Relaxed structures: P4/nmm ZrSiSe(001) on P-6m2 WC(10-11)

4 cells of ZrSiSe(001) on 5 of WC(10-11), with [010] along [10-1-2]; the film is strained by +5.0% and +0.6% in the plane and −3.0% along its normal. The learned potential PET-MAD placed the film on the substrate, for up to three pairs of terminations. DFT then relaxed up to 6 Å on each side of the interface, with the rest of the substrate held and the rest of the film rigid, and the same atoms of each slab alone.

The interface (35 C, 16 Se, 16 Si, 35 W and 16 Zr atoms), relaxed in r2SCAN+rVV10:
118
Lattice="0 7.5774 0 -7.2623 3.7887 0 0 0 43.2" pbc="T T F"
C -2.908 2.945 7.411
C -0.003 2.945 7.411
C -4.36 6.734 7.411
C -1.455 6.734 7.411
C -5.812 10.522 7.411
W -1.45 1.397 7.697
W -5.808 5.185 7.697
W -2.903 5.185 7.697
W -7.26 8.974 7.697
W -4.355 8.974 7.697
C -0.001 0.858 9.254
C -4.358 4.646 9.254
C -1.453 4.646 9.254
C -5.81 8.435 9.254
C -2.905 8.435 9.254
W -2.906 3.023 9.546
W -0.001 3.023 9.546
W -4.358 6.812 9.546
W -1.453 6.812 9.546
W -5.81 10.601 9.546
C -4.359 2.513 11.149
C -1.454 2.513 11.149
C -5.811 6.301 11.149
C -2.906 6.301 11.149
C -0.001 6.301 11.149
W 0 0.901 11.453
W -4.357 4.69 11.453
W -1.452 4.69 11.453
W -5.81 8.479 11.453
W -2.905 8.479 11.453
C -5.81 4.182 13.032
C -2.905 4.182 13.032
C 0 4.182 13.032
C -4.357 7.971 13.032
C -1.452 7.97 13.032
W -4.357 2.566 13.346
W -1.452 2.566 13.346
W -5.81 6.355 13.346
W -2.905 6.355 13.346
W 0 6.355 13.346
C -2.905 2.058 14.913
C -7.26 5.849 14.92
C -4.358 5.849 14.921
C -1.452 5.847 14.913
C -5.81 9.633 14.914
W -5.809 4.234 15.216
W -2.907 4.233 15.217
W -7.259 8.017 15.228
W -4.359 8.017 15.228
W -1.447 8.022 15.216
C -4.359 3.74 16.775
C -1.445 3.729 16.803
C -5.808 7.515 16.834
C -2.908 7.52 16.799
C -7.257 11.318 16.774
W -2.896 2.104 17.103
W -7.25 5.892 17.148
W -4.365 5.892 17.147
W -1.457 5.893 17.102
W -5.808 9.68 17.099
C -2.901 5.385 18.648
C -0.011 5.392 18.634
C -4.346 9.182 18.634
C -1.453 1.597 18.652
C -5.808 5.401 18.699
W -4.368 3.729 18.921
W -1.51 3.804 18.921
W -2.838 7.587 18.919
W -7.252 11.303 18.922
W -5.806 7.629 18.992
Se -0.286 3.565 21.217
Se -4.034 7.352 21.222
Se -3.956 3.587 21.424
Se -0.352 7.377 21.433
Zr -2.17 1.676 22.346
Zr -2.141 5.465 22.343
Zr -5.784 9.3 22.33
Zr -5.787 5.419 22.364
Si -5.787 3.57 24.442
Si -2.139 3.565 24.416
Si -5.788 7.356 24.404
Si -2.174 7.355 24.417
Si -0.345 1.669 24.455
Si -0.34 5.442 24.45
Si -3.968 5.459 24.452
Si -3.972 9.232 24.453
Zr -3.972 3.559 26.571
Zr -0.341 3.559 26.571
Zr -3.972 7.347 26.571
Zr -0.341 7.347 26.571
Se -2.156 1.664 27.546
Se -5.788 5.452 27.546
Se -2.156 5.452 27.546
Se -5.788 9.241 27.546
Se -3.974 3.558 29.602
Se -0.343 3.558 29.602
Se -3.974 7.346 29.602
Se -0.343 7.346 29.602
Zr -2.158 1.664 30.576
Zr -5.789 5.452 30.576
Zr -2.158 5.452 30.576
Zr -5.789 9.241 30.576
Si -0.343 1.666 32.718
Si -5.792 3.556 32.704
Si -2.161 3.555 32.704
Si -3.974 5.455 32.718
Si -0.343 5.455 32.718
Si -5.792 7.344 32.704
Si -2.161 7.344 32.704
Si -3.974 9.243 32.718
Zr -3.974 3.558 34.842
Zr -0.343 3.558 34.842
Zr -3.974 7.347 34.842
Zr -0.343 7.347 34.842
Se -2.158 1.665 35.91
Se -5.789 5.454 35.91
Se -2.158 5.454 35.91
Se -5.789 9.242 35.91

The strained slab of P4/nmm ZrSiSe(001) alone (16 Se, 16 Si and 16 Zr atoms), relaxed in r2SCAN+rVV10:
48
Lattice="0 7.5774 0 -7.2623 3.7887 0 0 0 28" pbc="T T F"
Se -3.97 3.342 6.661
Se -0.339 3.342 6.661
Se -3.97 7.131 6.661
Se -0.339 7.131 6.661
Zr -2.155 1.448 7.737
Zr -5.786 5.237 7.738
Zr -2.155 5.237 7.737
Zr -5.786 9.025 7.738
Si -0.339 1.447 9.868
Si -5.785 3.342 9.852
Si -2.154 3.342 9.852
Si -3.97 5.236 9.868
Si -0.339 5.236 9.868
Si -5.785 7.131 9.852
Si -2.154 7.131 9.852
Si -3.97 9.024 9.868
Zr -3.969 3.341 12
Zr -0.338 3.341 12
Zr -3.969 7.13 12
Zr -0.338 7.13 12
Se -2.153 1.446 12.975
Se -5.785 5.235 12.975
Se -2.153 5.235 12.975
Se -5.785 9.023 12.975
Se -3.971 3.34 15.031
Se -0.34 3.34 15.031
Se -3.971 7.129 15.031
Se -0.34 7.129 15.031
Zr -2.155 1.446 16.005
Zr -5.786 5.235 16.005
Zr -2.155 5.235 16.005
Zr -5.786 9.024 16.005
Si -0.34 1.449 18.147
Si -5.789 3.338 18.133
Si -2.158 3.338 18.133
Si -3.971 5.237 18.147
Si -0.34 5.237 18.147
Si -5.789 7.127 18.133
Si -2.158 7.127 18.133
Si -3.971 9.026 18.147
Zr -3.971 3.341 20.271
Zr -0.34 3.341 20.271
Zr -3.971 7.129 20.271
Zr -0.34 7.129 20.271
Se -2.155 1.448 21.339
Se -5.786 5.236 21.339
Se -2.155 5.236 21.339
Se -5.786 9.025 21.339
